Relaxed structures: P63mc CdSe(11-20) on P21 HfZrO4(001) [ferroelectric hafnia (100)]

1 cell of CdSe(11-20) on 2 of HfZrO4(001), with [1-100] along [110]; the film is strained by +1.3% and −4.8% in the plane and +2.2% along its normal. The learned potential PET-MAD placed the film on the substrate, for up to three pairs of terminations. DFT then relaxed up to 6 Å on each side of the interface, with the rest of the substrate held and the rest of the film rigid, and the same atoms of each slab alone.

The strained slab of P63mc CdSe(11-20) alone (22 Cd and 22 Se atoms), relaxed in r2SCAN+rVV10:
44
Lattice="5.0394 5.0603 0 -5.0394 5.0603 0 0 0 35.84" pbc="T T F"
Se -1.833 4.94 6.704
Se 3.739 5.479 6.701
Cd -0.61 2.798 7.39
Cd -4.208 4.247 7.398
Cd 2.495 5.326 9.001
Cd -1.683 6.192 9.001
Se 1.373 2.939 9.108
Se 0.697 7.32 9.111
Cd -0.052 2.825 11.329
Se -1.84 4.777 11.261
Se 3.904 5.487 11.263
Cd 0.805 8.747 11.332
Se 1.424 2.961 13.497
Cd 2.506 5.352 13.498
Cd -1.714 6.176 13.496
Se 0.673 7.266 13.496
Cd -0.014 2.822 15.71
Se -1.846 4.735 15.707
Se 3.943 5.491 15.709
Cd 0.806 8.706 15.707
Se 1.424 2.961 17.92
Cd 2.506 5.352 17.921
Cd -1.714 6.176 17.919
Se 0.673 7.266 17.919
Cd -0.014 2.822 20.133
Se -1.846 4.735 20.13
Se 3.943 5.491 20.132
Cd 0.806 8.706 20.13
Se 1.424 2.961 22.343
Cd 2.506 5.352 22.344
Cd -1.714 6.176 22.342
Se 0.673 7.266 22.342
Cd -0.052 2.825 24.511
Cd 0.805 8.746 24.505
Se -1.84 4.778 24.577
Se 3.904 5.487 24.578
Se 1.372 2.939 26.732
Se 0.697 7.32 26.728
Cd 2.494 5.326 26.84
Cd -1.683 6.192 26.838
Cd -4.209 4.247 28.441
Cd -0.611 2.798 28.45
Se -1.834 4.939 29.135
Se 3.739 5.48 29.139

The interface (22 Cd, 16 Hf, 64 O, 22 Se and 16 Zr atoms), relaxed in r2SCAN+rVV10:
140
Lattice="5.0394 5.0603 0 -5.0394 5.0603 0 0 0 60.48" pbc="T T F"
O 0.007 1.216 7.826
O 0.007 6.276 7.826
O -2.554 3.902 8.016
O 2.485 3.902 8.016
Hf 1.207 2.496 8.755
Hf 1.207 7.556 8.755
Hf -1.23 5.092 8.938
Hf 3.81 5.092 8.938
O -2.33 6.633 9.622
O 2.71 6.633 9.622
O 0.101 3.769 9.863
O 0.101 8.83 9.863
O 0.096 1.246 10.409
O 0.096 6.306 10.409
O -2.263 4.206 10.751
O 2.776 4.206 10.751
Zr -1.208 2.51 11.366
Zr -1.208 7.57 11.366
Zr -3.85 5.065 11.657
Zr 1.189 5.065 11.657
O -2.867 6.83 12.247
O 2.172 6.829 12.247
O -0.178 3.786 12.681
O -0.178 8.846 12.681
O -0.197 1.26 12.985
O -0.196 6.321 12.985
O -2.868 4.335 13.463
O 2.172 4.335 13.463
Hf 1.163 2.516 13.985
Hf 1.163 7.576 13.985
Hf -1.169 5.046 14.321
Hf 3.87 5.046 14.321
O -2.179 6.865 14.843
O 2.861 6.865 14.843
O 0.201 3.782 15.368
O 0.201 8.843 15.368
O 0.192 1.254 15.538
O 0.192 6.314 15.538
O -2.145 4.362 16.081
O 2.894 4.362 16.081
Zr -1.181 2.51 16.611
Zr -1.181 7.57 16.611
Zr -3.864 5.04 16.942
Zr 1.175 5.04 16.942
O -2.9 6.892 17.472
O 2.14 6.892 17.472
O -0.198 3.784 18.015
O -0.198 8.844 18.015
O -0.207 1.252 18.185
O -0.206 6.313 18.185
O -2.866 4.335 18.71
O 2.173 4.335 18.71
Hf 1.164 2.516 19.232
Hf 1.164 7.576 19.232
Hf -1.168 5.046 19.568
Hf 3.871 5.046 19.568
O -2.177 6.865 20.09
O 2.862 6.865 20.09
O 0.202 3.782 20.615
O 0.202 8.843 20.615
O 0.193 1.254 20.785
O 0.193 6.314 20.785
O -2.144 4.362 21.328
O 2.895 4.362 21.328
Zr -1.18 2.51 21.858
Zr -1.18 7.57 21.858
Zr -3.863 5.04 22.189
Zr 1.176 5.04 22.189
O -2.899 6.892 22.719
O 2.141 6.892 22.719
O -0.191 3.791 23.207
O -0.188 8.849 23.21
O -0.182 1.239 23.538
O -0.175 6.303 23.549
O -2.843 4.296 23.945
O 2.196 4.288 23.941
Hf 1.184 2.549 24.492
Hf 1.191 7.62 24.492
Hf -1.192 5.033 24.859
Hf 3.845 5.022 24.859
O 2.77 6.754 25.349
O -2.262 6.763 25.352
O 0.073 3.69 25.774
O 0.068 8.736 25.791
O 0.055 1.096 26.362
O 0.031 6.153 26.417
O -2.348 4.2 26.586
O 2.688 4.202 26.588
Zr -1.275 2.521 27.143
Zr -1.321 7.58 27.17
Zr -3.859 4.966 27.6
Zr 1.184 4.991 27.617
O -2.741 6.599 28.086
O 2.393 6.57 28.083
O -0.112 3.559 28.428
O -0.156 8.644 28.45
Se -3.135 4.737 30.41
Se 1.211 5.377 30.476
Cd -0.764 3.724 30.617
Cd 0.284 7.801 30.551
Cd -3.264 6.123 32.631
Se -1.356 7.928 32.609
Se -0.63 2.107 32.652
Cd 2.613 5.253 32.689
Cd -0.775 3.571 34.845
Se -3.163 4.665 34.828
Cd 0.057 7.805 34.833
Se 1.131 5.402 34.851
Se -0.627 2.124 37.042
Cd 2.58 5.27 37.044
Cd -3.28 6.094 37.042
Se -1.378 7.94 37.044
Cd -0.76 3.564 39.253
Se -3.147 4.654 39.254
Se 1.142 5.41 39.255
Cd 0.06 7.801 39.256
Se -0.627 2.124 41.465
Cd 2.58 5.27 41.468
Cd -3.28 6.094 41.465
Se -1.378 7.94 41.467
Cd -0.76 3.564 43.676
Se -3.147 4.654 43.676
Se 1.142 5.41 43.678
Cd 0.06 7.801 43.679
Se -0.627 2.124 45.888
Cd 2.58 5.27 45.89
Cd -3.28 6.094 45.888
Se -1.378 7.94 45.889
Cd -0.759 3.604 48.052
Se -3.153 4.696 48.124
Se 1.181 5.406 48.125
Cd 0.098 7.804 48.057
Se -0.651 2.179 50.274
Se -1.326 7.918 50.279
Cd 2.591 5.244 50.386
Cd -3.31 6.11 50.384
Cd -0.784 4.166 51.987
Cd 0.657 7.777 51.996
Se -3.159 4.858 52.681
Se 1.346 5.398 52.685
